Relaxed surfaces of HfPdGa2 (Pnma)

Miller indices refer to the conventional cell with roughly a = 6.6 Å, b = 4.1 Å, c = 9.9 Å. A slab's termination, or an adsorbate's site, needn't be the most stable one. Unless it was free, the lattice is the bulk crystal's, which may come from another functional.

A (211) slab with H added as an adsorbate (32 Ga, 1 H, 16 Hf and 16 Pd atoms), relaxed in r2SCAN with the first 32 atoms held:
65
Lattice="10.4461 0 0 3.1661 10.157 0 0 0 23.8508" pbc="T T F"
Ga 2.887 6.257 6.319
Ga 1.413 1.163 6.438
Ga 3.684 2.38 6.444
Pd 5.257 6.948 6.558
Ga 8.991 4.163 6.739
Ga 11.064 7.221 6.709
Ga 4.93 0.213 7.024
Pd 9.407 1.682 6.969
Hf 6.685 2.349 7.034
Hf 8.263 7.591 7.137
Ga 5.869 9.229 7.134
Pd 10.507 9.672 7.119
Hf 1.389 3.875 7.25
Hf 3.001 8.985 7.275
Ga 6.774 5.143 7.499
Pd 4.22 4.494 7.616
Ga 10.056 5.627 8.641
Pd 2.091 6.268 8.822
Ga 0.607 1.739 8.948
Ga 8.747 0.455 9.048
Hf 5.042 6.963 9.169
Hf 3.428 1.779 9.291
Pd 6.197 0.983 9.392
Ga 5.792 3.496 9.423
Pd 7.361 9.135 9.463
Hf 8.631 3.285 9.603
Ga 7.812 6.591 9.574
Hf 10.271 8.267 9.584
Ga 4.877 9.72 9.728
Ga 2.637 8.417 9.98
Pd 11.459 3.929 10.124
Ga 3.538 4.585 10.058
Pd 9.431 5.587 11.238
Ga 6.906 4.931 11.297
Ga 7.808 1.093 11.37
Ga 8.738 9.949 11.625
Hf 12.254 6.231 11.738
Hf 10.611 1.234 11.773
Ga 2.621 2.917 11.774
Pd 3.091 0.382 11.863
Ga 4.65 6.023 11.921
Hf 7.013 7.737 12.049
Pd 4.212 8.534 11.976
Hf 5.388 2.556 12.16
Ga 12.131 9.051 12.308
Ga 9.844 7.776 12.426
Pd 8.335 3.239 12.542
Ga 10.819 3.874 12.712
Pd 6.211 5.015 13.738
Ga 3.652 4.361 13.837
Hf 7.404 0.551 14.071
Hf 9.025 5.642 14.097
Ga 4.549 0.292 14.196
Hf 2.148 1.924 14.217
Hf 3.783 7.139 14.335
Ga 5.496 9.303 14.251
Pd 13.518 9.975 14.301
Pd 11.435 7.844 14.451
Ga 9.796 2.27 14.645
Ga 11.877 5.357 14.594
Pd 5.173 2.563 14.787
Ga 6.734 7.139 14.91
Ga 8.977 8.357 14.912
Ga 7.538 3.261 15.056
H 12.916 8.492 15.316

A (211) slab with H added as an adsorbate (32 Ga, 1 H, 16 Hf and 16 Pd atoms), relaxed in r2SCAN with the first 32 atoms held:
65
Lattice="10.4461 0 0 3.1661 10.157 0 0 0 23.8508" pbc="T T F"
Ga 2.887 6.257 6.319
Ga 1.413 1.163 6.438
Ga 3.684 2.38 6.444
Pd 5.257 6.948 6.558
Ga 8.991 4.163 6.739
Ga 11.064 7.221 6.709
Ga 4.93 0.213 7.024
Pd 9.407 1.682 6.969
Hf 6.685 2.349 7.034
Hf 8.263 7.591 7.137
Ga 5.869 9.229 7.134
Pd 10.507 9.672 7.119
Hf 1.389 3.875 7.25
Hf 3.001 8.985 7.275
Ga 6.774 5.143 7.499
Pd 4.22 4.494 7.616
Ga 10.056 5.627 8.641
Pd 2.091 6.268 8.822
Ga 0.607 1.739 8.948
Ga 8.747 0.455 9.048
Hf 5.042 6.963 9.169
Hf 3.428 1.779 9.291
Pd 6.197 0.983 9.392
Ga 5.792 3.496 9.423
Pd 7.361 9.135 9.463
Hf 8.631 3.285 9.603
Ga 7.812 6.591 9.574
Hf 10.271 8.267 9.584
Ga 4.877 9.72 9.728
Ga 2.637 8.417 9.98
Pd 11.459 3.929 10.124
Ga 3.538 4.585 10.058
Pd 9.43 5.59 11.237
Ga 6.904 4.931 11.296
Ga 7.803 1.091 11.387
Ga 8.737 9.946 11.622
Hf 12.251 6.238 11.743
Hf 10.614 1.245 11.763
Ga 2.626 2.92 11.772
Pd 3.088 0.382 11.869
Ga 4.647 6.03 11.922
Hf 7.007 7.742 12.046
Pd 4.213 8.547 11.984
Hf 5.39 2.551 12.166
Ga 12.138 9.054 12.29
Ga 9.845 7.781 12.422
Pd 8.342 3.242 12.532
Ga 10.833 3.89 12.711
Pd 6.202 5.007 13.733
Ga 3.653 4.36 13.841
Hf 7.438 0.522 14.121
Hf 9.03 5.639 14.09
Ga 4.557 0.272 14.199
Hf 2.169 1.9 14.202
Hf 3.76 7.139 14.319
Ga 5.484 9.294 14.287
Pd 13.499 9.98 14.339
Pd 11.46 7.865 14.447
Ga 9.818 2.307 14.628
Ga 11.887 5.379 14.606
Pd 5.171 2.548 14.787
Ga 6.729 7.125 14.899
Ga 8.968 8.329 14.901
Ga 7.538 3.254 15.036
H 11.999 9.385 15.277

A (211) slab with N added as an adsorbate (32 Ga, 16 Hf, 1 N and 16 Pd atoms), relaxed in r2SCAN with the first 32 atoms held:
65
Lattice="10.4461 0 0 3.1661 10.157 0 0 0 23.8508" pbc="T T F"
Ga 2.887 6.257 6.319
Ga 1.413 1.163 6.438
Ga 3.684 2.38 6.444
Pd 5.257 6.948 6.558
Ga 8.991 4.163 6.739
Ga 11.064 7.221 6.709
Ga 4.93 0.213 7.024
Pd 9.407 1.682 6.969
Hf 6.685 2.349 7.034
Hf 8.263 7.591 7.137
Ga 5.869 9.229 7.134
Pd 10.507 9.672 7.119
Hf 1.389 3.875 7.25
Hf 3.001 8.985 7.275
Ga 6.774 5.143 7.499
Pd 4.22 4.494 7.616
Ga 10.056 5.627 8.641
Pd 2.091 6.268 8.822
Ga 0.607 1.739 8.948
Ga 8.747 0.455 9.048
Hf 5.042 6.963 9.169
Hf 3.428 1.779 9.291
Pd 6.197 0.983 9.392
Ga 5.792 3.496 9.423
Pd 7.361 9.135 9.463
Hf 8.631 3.285 9.603
Ga 7.812 6.591 9.574
Hf 10.271 8.267 9.584
Ga 4.877 9.72 9.728
Ga 2.637 8.417 9.98
Pd 11.459 3.929 10.124
Ga 3.538 4.585 10.058
Pd 9.438 5.586 11.21
Ga 6.898 4.947 11.262
Ga 7.814 1.082 11.363
Ga 8.722 9.948 11.609
Hf 10.643 1.24 11.734
Hf 12.249 6.229 11.748
Ga 2.656 2.927 11.775
Pd 3.056 0.366 11.937
Ga 4.636 6.048 11.933
Pd 4.263 8.549 11.987
Hf 6.999 7.744 12.112
Hf 5.425 2.536 12.185
Ga 12.14 9.052 12.314
Ga 9.83 7.775 12.386
Pd 8.355 3.245 12.496
Ga 10.851 3.882 12.68
Pd 6.226 5.011 13.665
Ga 3.699 4.357 13.87
Hf 7.408 0.548 14.058
Hf 9.125 5.618 14.093
Ga 4.494 0.214 14.185
Hf 2.195 1.928 14.218
Pd 13.558 10.081 14.173
Hf 3.836 7.222 14.393
Pd 11.463 7.799 14.383
Ga 9.812 2.372 14.602
Ga 11.93 5.303 14.616
Pd 5.243 2.495 14.773
Ga 9.012 8.351 14.861
Ga 7.56 3.33 15.044
Ga 6.908 6.877 15.161
Ga 5.355 9.586 15.25
N 5.297 7.741 15.64

A (211) slab with N added as an adsorbate (32 Ga, 16 Hf, 1 N and 16 Pd atoms), relaxed in r2SCAN with the first 32 atoms held:
65
Lattice="10.4461 0 0 3.1661 10.157 0 0 0 23.8508" pbc="T T F"
Ga 2.887 6.257 6.319
Ga 1.413 1.163 6.438
Ga 3.684 2.38 6.444
Pd 5.257 6.948 6.558
Ga 8.991 4.163 6.739
Ga 11.064 7.221 6.709
Ga 4.93 0.213 7.024
Pd 9.407 1.682 6.969
Hf 6.685 2.349 7.034
Hf 8.263 7.591 7.137
Ga 5.869 9.229 7.134
Pd 10.507 9.672 7.119
Hf 1.389 3.875 7.25
Hf 3.001 8.985 7.275
Ga 6.774 5.143 7.499
Pd 4.22 4.494 7.616
Ga 10.056 5.627 8.641
Pd 2.091 6.268 8.822
Ga 0.607 1.739 8.948
Ga 8.747 0.455 9.048
Hf 5.042 6.963 9.169
Hf 3.428 1.779 9.291
Pd 6.197 0.983 9.392
Ga 5.792 3.496 9.423
Pd 7.361 9.135 9.463
Hf 8.631 3.285 9.603
Ga 7.812 6.591 9.574
Hf 10.271 8.267 9.584
Ga 4.877 9.72 9.728
Ga 2.637 8.417 9.98
Pd 11.459 3.929 10.124
Ga 3.538 4.585 10.058
Ga 6.886 4.947 11.28
Pd 9.415 5.578 11.299
Ga 7.809 1.074 11.377
Ga 8.741 9.94 11.639
Hf 10.641 1.173 11.744
Hf 12.286 6.251 11.719
Ga 2.623 2.907 11.8
Pd 3.097 0.396 11.867
Ga 4.658 6.056 11.914
Pd 4.237 8.552 11.953
Hf 7.005 7.748 12.057
Hf 5.413 2.538 12.184
Ga 12.133 9.044 12.33
Pd 8.256 3.236 12.544
Ga 10.732 3.813 12.52
Ga 9.832 7.745 12.462
Ga 3.705 4.442 13.75
Pd 6.225 5.079 13.731
Hf 7.359 0.494 14.097
Ga 4.519 0.289 14.212
Hf 9.186 5.442 14.218
Ga 5.447 9.431 14.237
Hf 1.879 2.271 14.301
Hf 3.788 7.223 14.321
Pd 13.495 10.126 14.266
Pd 11.48 7.832 14.418
N 10.876 3.889 14.635
Ga 9.507 2.293 14.675
Pd 4.981 2.589 14.796
Ga 12.113 5.477 14.857
Ga 6.751 7.198 14.887
Ga 9.024 8.312 14.963
Ga 7.297 3.273 15.079

A (211) slab (32 Ga, 16 Hf and 16 Pd atoms), relaxed in r2SCAN with the first 32 atoms held:
64
Lattice="10.4461 0 0 3.1661 10.157 0 0 0 23.8508" pbc="T T F"
Ga 2.887 6.257 6.319
Ga 1.413 1.163 6.438
Ga 3.684 2.38 6.444
Pd 5.257 6.948 6.558
Ga 8.991 4.163 6.739
Ga 11.064 7.221 6.709
Ga 4.93 0.213 7.024
Pd 9.407 1.682 6.969
Hf 6.685 2.349 7.034
Hf 8.263 7.591 7.137
Ga 5.869 9.229 7.134
Pd 10.507 9.672 7.119
Hf 1.389 3.875 7.25
Hf 3.001 8.985 7.275
Ga 6.774 5.143 7.499
Pd 4.22 4.494 7.616
Ga 10.056 5.627 8.641
Pd 2.091 6.268 8.822
Ga 0.607 1.739 8.948
Ga 8.747 0.455 9.048
Hf 5.042 6.963 9.169
Hf 3.428 1.779 9.291
Pd 6.197 0.983 9.392
Ga 5.792 3.496 9.423
Pd 7.361 9.135 9.463
Hf 8.631 3.285 9.603
Ga 7.812 6.591 9.574
Hf 10.271 8.267 9.584
Ga 4.877 9.72 9.728
Ga 2.637 8.417 9.98
Pd 11.459 3.929 10.124
Ga 3.538 4.585 10.058
Pd 9.432 5.585 11.228
Ga 6.907 4.93 11.294
Ga 7.808 1.096 11.37
Ga 8.735 9.951 11.621
Hf 12.262 6.228 11.748
Hf 10.619 1.249 11.764
Ga 2.634 2.926 11.775
Pd 3.083 0.382 11.889
Ga 4.654 6.019 11.928
Pd 4.249 8.531 11.957
Hf 7.017 7.735 12.061
Hf 5.403 2.552 12.182
Ga 12.147 9.06 12.305
Ga 9.84 7.776 12.401
Pd 8.352 3.246 12.529
Ga 10.835 3.887 12.711
Pd 6.225 5.02 13.737
Ga 3.671 4.375 13.847
Hf 7.441 0.528 14.074
Hf 9.051 5.638 14.1
Ga 4.575 0.291 14.212
Hf 2.181 1.926 14.21
Pd 13.549 9.999 14.232
Hf 3.758 7.167 14.315
Ga 5.516 9.301 14.322
Pd 11.482 7.83 14.383
Ga 9.825 2.292 14.639
Ga 11.898 5.35 14.614
Pd 5.183 2.57 14.798
Ga 6.758 7.135 14.91
Ga 9.027 8.352 14.905
Ga 7.555 3.253 15.034

A (101) slab (16 Ga, 8 Hf and 8 Pd atoms), relaxed in r2SCAN:
32
Lattice="4.0665 0 0 0 11.8163 0 0 0 25.1808" pbc="T T F"
Ga 3.05 6.732 7.624
Hf 1.017 4.822 7.831
Ga 3.05 9.385 8.143
Ga 3.05 2.833 8.237
Ga 1.017 1.248 8.266
Pd 1.017 10.61 8.962
Hf 1.017 7.729 9.355
Pd 3.05 5.103 9.741
Pd 1.017 3.114 10.119
Hf 3.05 0.596 10.175
Pd 3.05 9.485 10.747
Ga 1.017 5.461 11.278
Ga 3.05 7.073 11.371
Ga 1.017 10.767 11.532
Ga 1.017 1.47 12.006
Hf 3.05 3.53 12.174
Hf 1.017 8.286 13.007
Ga 3.05 10.346 13.175
Ga 3.05 1.05 13.649
Ga 1.017 4.743 13.81
Ga 3.05 6.355 13.903
Pd 1.017 2.332 14.434
Hf 1.017 11.22 15.005
Pd 3.05 8.702 15.061
Pd 1.017 6.713 15.439
Hf 3.05 4.087 15.826
Pd 3.05 1.206 16.219
Ga 1.017 8.983 16.944
Ga 3.05 10.568 16.915
Ga 1.017 2.431 17.038
Hf 3.05 6.995 17.35
Ga 1.017 5.084 17.557

A (211) slab (40 Ga, 20 Hf and 20 Pd atoms), relaxed in r2SCAN:
80
Lattice="10.4461 0 0 3.1661 10.157 0 0 0 26.3209" pbc="T T F"
Ga 2.877 6.261 7.578
Ga 1.426 1.177 7.678
Ga 3.705 2.392 7.707
Pd 5.24 6.958 7.81
Ga 9.004 4.173 8.001
Ga 11.057 7.222 7.96
Pd 9.424 1.691 8.208
Ga 4.945 0.224 8.273
Hf 6.712 2.355 8.265
Ga 5.881 9.237 8.346
Hf 8.268 7.603 8.378
Pd 10.522 9.685 8.352
Hf 1.397 3.887 8.501
Hf 3.01 8.993 8.535
Ga 6.776 5.162 8.739
Pd 4.218 4.51 8.882
Ga 10.068 5.614 9.912
Pd 2.092 6.262 10.083
Ga 0.614 1.752 10.18
Ga 8.75 0.472 10.296
Hf 5.037 6.945 10.433
Hf 3.427 1.8 10.548
Pd 6.228 0.997 10.634
Ga 5.792 3.501 10.635
Pd 7.348 9.146 10.686
Ga 7.816 6.631 10.821
Hf 10.283 8.264 10.817
Hf 8.636 3.279 10.872
Ga 4.881 9.706 10.967
Ga 13.069 8.432 11.227
Pd 11.498 3.919 11.404
Ga 3.536 4.566 11.36
Ga 6.895 4.945 12.48
Pd 9.409 5.602 12.481
Ga 7.838 1.108 12.676
Ga 8.76 9.911 12.76
Hf 10.679 1.195 12.946
Hf 12.286 6.299 13.008
Pd 3.091 0.325 13.094
Ga 2.63 2.806 13.134
Ga 4.649 6.068 13.187
Pd 4.189 8.549 13.227
Hf 5.44 2.575 13.313
Hf 7.046 7.679 13.375
Ga 9.888 7.767 13.645
Ga 12.132 9.121 13.56
Pd 8.317 3.272 13.84
Ga 10.831 3.93 13.841
Pd 6.228 4.956 14.917
Ga 3.744 4.309 14.961
Ga 4.657 0.442 15.094
Hf 9.09 5.596 15.449
Ga 5.565 9.326 15.354
Hf 7.443 0.61 15.504
Ga 9.91 2.244 15.5
Pd 3.098 9.885 15.635
Ga 11.934 5.374 15.686
Pd 11.498 7.878 15.687
Hf 3.853 7.075 15.773
Hf 2.243 1.929 15.888
Ga 8.976 8.403 16.025
Ga 6.666 7.123 16.141
Pd 5.188 2.612 16.238
Ga 7.658 3.261 16.409
Pd 3.062 4.364 17.439
Ga 10.95 3.712 17.582
Hf 5.883 4.987 17.82
Hf 7.436 10.039 17.786
Hf 9.458 1.271 17.943
Ga 12.781 8.651 18.048
Pd 10.37 9.347 17.969
Ga 4.565 9.795 17.975
Hf 11.013 6.52 18.055
Pd 8.302 7.184 18.113
Ga 8.722 4.702 18.32
Ga 6.669 1.653 18.361
Pd 2.04 1.917 18.511
Ga 3.575 6.483 18.614
Ga 5.854 7.698 18.643
Ga 4.402 2.614 18.743

A (010) slab (24 Ga, 12 Hf and 12 Pd atoms), relaxed in r2SCAN:
48
Lattice="6.5554 0 0 0 9.8312 0 0 0 25.1664" pbc="T T F"
Ga 6.098 1.447 7.299
Ga 2.82 3.469 7.299
Ga 4.609 5.442 7.259
Ga 1.331 9.304 7.259
Pd 3.574 0.977 7.649
Pd 0.296 3.939 7.649
Hf 1.773 6.539 7.673
Hf 5.05 8.208 7.673
Hf 1.602 1.69 9.378
Hf 4.88 3.225 9.378
Pd 6.177 5.915 9.508
Pd 2.899 8.832 9.508
Ga 5.165 0.385 9.563
Ga 1.887 4.531 9.563
Ga 3.706 6.438 9.579
Ga 0.429 8.309 9.579
Ga 6.209 1.614 11.544
Ga 2.931 3.302 11.544
Pd 3.708 0.937 11.577
Pd 0.43 3.978 11.577
Ga 4.714 5.205 11.569
Hf 1.651 6.66 11.562
Hf 4.928 8.087 11.562
Ga 1.436 9.541 11.569
Ga 5.119 0.29 13.597
Hf 1.627 1.744 13.604
Hf 4.905 3.171 13.604
Ga 1.841 4.626 13.597
Pd 6.125 5.853 13.589
Ga 3.624 6.529 13.622
Ga 0.346 8.218 13.622
Pd 2.848 8.894 13.589
Ga 6.127 1.522 15.588
Ga 2.849 3.394 15.588
Ga 4.668 5.3 15.603
Ga 1.39 9.447 15.603
Pd 3.656 1 15.658
Pd 0.379 3.916 15.658
Hf 1.675 6.606 15.788
Hf 4.953 8.141 15.788
Hf 1.505 1.623 17.494
Hf 4.783 3.292 17.494
Pd 6.259 5.892 17.517
Pd 2.981 8.855 17.517
Ga 5.224 0.527 17.907
Ga 1.947 4.389 17.907
Ga 3.735 6.363 17.868
Ga 0.457 8.384 17.868

A (110) slab (24 Ga, 12 Hf and 12 Pd atoms), relaxed in r2SCAN:
48
Lattice="7.7143 0 0 0 9.8312 0 0 0 25.3881" pbc="T T F"
Ga 5.542 4.406 7.791
Hf 5.05 1.686 8.042
Ga 2.24 1.671 8.095
Ga 6.945 6.401 8.492
Pd 5.893 8.721 8.543
Pd 3.129 3.91 8.702
Ga 3.535 9.38 8.724
Ga 0.265 0.39 9.084
Hf 0.216 3.287 9.177
Hf 4.114 6.593 9.294
Pd 1.289 5.791 9.835
Ga 1.782 8.229 9.983
Ga 5.19 3.396 10.185
Pd 5.746 0.954 10.459
Ga 6.726 5.273 10.907
Hf 2.997 1.718 11.006
Hf 6.877 8.141 10.955
Ga 3.173 4.588 11.134
Pd 4 8.899 11.535
Ga 0.222 1.531 11.57
Pd 0.875 3.903 12.034
Ga 4.723 6.518 11.994
Ga 1.711 9.494 12.437
Hf 1.881 6.691 12.499
Hf 5.833 3.14 12.889
Ga 6.004 0.337 12.951
Ga 2.992 3.313 13.394
Pd 6.839 5.928 13.355
Ga 7.493 8.3 13.818
Pd 3.714 0.932 13.853
Ga 4.541 5.243 14.254
Hf 0.837 1.69 14.433
Hf 4.717 8.113 14.382
Ga 0.988 4.558 14.481
Pd 1.968 8.877 14.929
Ga 2.524 6.435 15.203
Ga 5.932 1.603 15.405
Pd 6.425 4.04 15.553
Hf 3.6 3.238 16.094
Hf 7.498 6.545 16.212
Ga 7.45 9.441 16.305
Ga 4.179 0.451 16.664
Pd 4.585 5.922 16.686
Pd 1.822 1.11 16.845
Ga 0.77 3.431 16.896
Hf 2.664 8.145 17.346
Ga 5.474 8.16 17.293
Ga 2.172 5.426 17.597

A (112) slab (32 Ga, 16 Hf and 16 Pd atoms), relaxed in r2SCAN:
64
Lattice="7.7143 0 0 -3.4269 12.0174 0 0 0 26.2644" pbc="T T F"
Ga 2.164 9.968 7.586
Ga -1.451 11.437 7.71
Pd -0.226 9.245 7.948
Hf 4.826 8.757 8.073
Pd 2.083 7.615 8.446
Ga 6.016 3.819 8.476
Ga 4.047 2.109 8.637
Hf -0.564 6.389 8.608
Ga 4.361 6.021 8.687
Ga 3.598 11.635 8.919
Ga 2.527 4.203 9.083
Hf 1.445 1.498 9.44
Hf 0.753 11.422 9.881
Pd 6.158 1.737 10.107
Pd -2.114 10.357 10.118
Pd 0.232 4.108 10.208
Ga -0.116 8.578 10.275
Ga 3.166 9.329 10.299
Pd 5.141 7.573 10.68
Hf 2.331 6.498 10.77
Hf 5.078 4.438 11.248
Ga 3.889 1.806 11.373
Ga -0.439 6.258 11.398
Ga 1.943 0.131 11.784
Ga 2.356 3.82 11.759
Ga 0.297 2.207 11.911
Hf 3.438 11.602 12.017
Ga 1.284 9.704 12.113
Hf -1.492 9.434 12.742
Pd 3.398 8.432 12.773
Ga 5.32 6.661 13.046
Pd 5.779 2.119 13.117
Pd 0.652 11.886 13.148
Ga 1.111 7.344 13.218
Hf 0.209 4.571 13.523
Pd 3.033 5.573 13.491
Hf 2.993 2.402 14.247
Ga 5.147 4.301 14.152
Ga -1.581 11.797 14.353
Ga 0.2 1.857 14.481
Ga 4.075 10.185 14.506
Ga 5.969 0.182 14.891
Ga -0.844 7.747 14.867
Hf 1.353 9.567 15.016
Hf 4.1 7.507 15.494
Pd 1.29 6.432 15.584
Ga 3.265 4.676 15.965
Ga -1.168 5.427 15.989
Pd 0.831 3.648 16.147
Pd -1.515 9.897 16.057
Pd 3.7 0.25 16.157
Hf 5.678 2.583 16.383
Hf 0.699 0.489 16.825
Ga 3.904 9.802 17.182
Ga 2.833 2.37 17.346
Ga 2.07 7.984 17.577
Ga 2.384 11.895 17.627
Hf -0.719 7.615 17.657
Pd 4.348 6.39 17.819
Ga 0.415 10.185 17.789
Hf 1.605 5.248 18.191
Pd -1.057 4.759 18.316
Ga 0.168 2.568 18.555
Ga 4.267 4.037 18.678

A (103) slab (32 Ga, 16 Hf and 16 Pd atoms), relaxed in r2SCAN:
64
Lattice="4.0665 0 0 0 21.9866 0 0 0 25.9966" pbc="T T F"
Ga 3.05 17.726 7.478
Pd 1.017 19.128 7.797
Ga 3.05 6.266 8.038
Hf 3.05 21.1 7.952
Pd 3.05 8.848 8.162
Hf 3.05 3.03 8.303
Ga 3.05 11.564 8.318
Ga 3.05 15.102 8.267
Ga 1.017 1.058 8.394
Ga 1.017 4.779 8.499
Ga 1.017 10.069 8.905
Hf 1.017 13.334 9.231
Pd 1.017 7.239 9.331
Hf 1.017 16.749 9.328
Pd 3.05 19.036 9.772
Ga 1.017 20.687 9.841
Ga 3.05 1.301 10.403
Pd 1.017 2.894 10.462
Hf 3.05 5.174 10.733
Hf 3.05 8.763 10.811
Pd 3.05 14.722 10.845
Ga 3.05 12.123 10.913
Ga 3.05 17.192 11.429
Ga 3.05 20.964 11.426
Ga 1.017 10.592 11.532
Ga 1.017 6.883 11.79
Ga 1.017 15.709 12.038
Pd 1.017 13.108 12.13
Hf 1.017 19.03 12.191
Hf 1.017 0.695 12.449
Pd 3.05 2.827 12.573
Ga 1.017 4.386 12.631
Ga 3.05 7.341 13.366
Pd 1.017 8.9 13.424
Hf 3.05 11.032 13.547
Hf 3.05 14.684 13.806
Pd 3.05 20.606 13.867
Ga 3.05 18.005 13.959
Ga 3.05 4.845 14.207
Ga 3.05 1.135 14.465
Ga 1.017 12.75 14.571
Ga 1.017 16.522 14.568
Ga 1.017 21.591 15.084
Hf 1.017 2.964 15.186
Pd 1.017 18.992 15.151
Hf 1.017 6.553 15.264
Pd 3.05 8.833 15.534
Ga 1.017 10.426 15.594
Ga 3.05 13.027 16.156
Pd 1.017 14.677 16.224
Pd 3.05 4.488 16.665
Hf 3.05 16.964 16.669
Hf 3.05 20.38 16.765
Ga 3.05 1.659 17.092
Ga 3.05 6.948 17.497
Ga 3.05 10.669 17.603
Ga 1.017 0.163 17.679
Hf 1.017 8.697 17.694
Ga 1.017 18.611 17.729
Pd 1.017 2.879 17.834
Ga 1.017 5.461 17.958
Hf 1.017 12.614 18.045
Pd 3.05 14.586 18.199
Ga 1.017 15.988 18.518

A (013) slab (32 Ga, 16 Hf and 16 Pd atoms), relaxed in r2SCAN:
64
Lattice="6.5554 0 0 0 15.6679 0 0 0 24.4009" pbc="T T F"
Ga 1.529 6.914 7.452
Ga 1.749 14.748 7.452
Ga 0.385 4.318 7.625
Ga 2.893 12.152 7.625
Hf 1.671 1.876 8.088
Hf 1.606 9.71 8.088
Pd 2.785 4.888 8.329
Pd 0.492 12.721 8.329
Pd 3.612 7.715 8.635
Pd 6.222 15.549 8.635
Ga 3.736 0.279 8.721
Ga 6.097 8.113 8.721
Hf 5.001 2.807 8.983
Ga 5.181 5.698 8.973
Hf 4.832 10.641 8.983
Ga 4.652 13.531 8.973
Ga 1.404 3.748 10.101
Ga 1.874 11.582 10.101
Hf 1.59 6.639 10.361
Hf 1.687 14.473 10.361
Ga 0.339 1.39 10.476
Ga 2.939 9.224 10.476
Pd 2.873 1.725 10.797
Pd 0.405 9.559 10.797
Pd 3.756 4.585 10.968
Pd 6.077 12.419 10.968
Hf 4.969 7.482 11.399
Hf 4.864 15.316 11.399
Ga 6.215 4.96 11.513
Ga 3.618 12.794 11.513
Ga 5.075 2.593 11.804
Ga 4.758 10.427 11.804
Ga 1.481 0.573 12.597
Ga 1.797 8.407 12.597
Ga 2.937 6.04 12.888
Ga 0.341 13.874 12.888
Hf 1.692 3.518 13.001
Hf 1.586 11.352 13.001
Pd 0.478 6.415 13.433
Pd 2.8 14.249 13.433
Pd 3.683 1.441 13.604
Pd 6.15 9.275 13.604
Ga 6.216 1.776 13.925
Ga 3.617 9.61 13.925
Hf 4.868 4.361 14.04
Hf 4.965 12.195 14.04
Ga 4.682 7.252 14.3
Ga 5.151 15.086 14.3
Hf 1.555 0.36 15.418
Ga 1.904 5.303 15.428
Hf 1.723 8.194 15.418
Ga 1.374 13.137 15.428
Ga 2.819 2.887 15.68
Ga 0.458 10.721 15.68
Pd 0.334 3.285 15.766
Pd 2.944 11.119 15.766
Pd 6.063 6.113 16.072
Pd 3.77 13.947 16.072
Hf 4.884 1.29 16.313
Hf 4.949 9.124 16.313
Ga 3.663 6.682 16.776
Ga 6.17 14.516 16.776
Ga 4.806 4.087 16.949
Ga 5.027 11.921 16.949
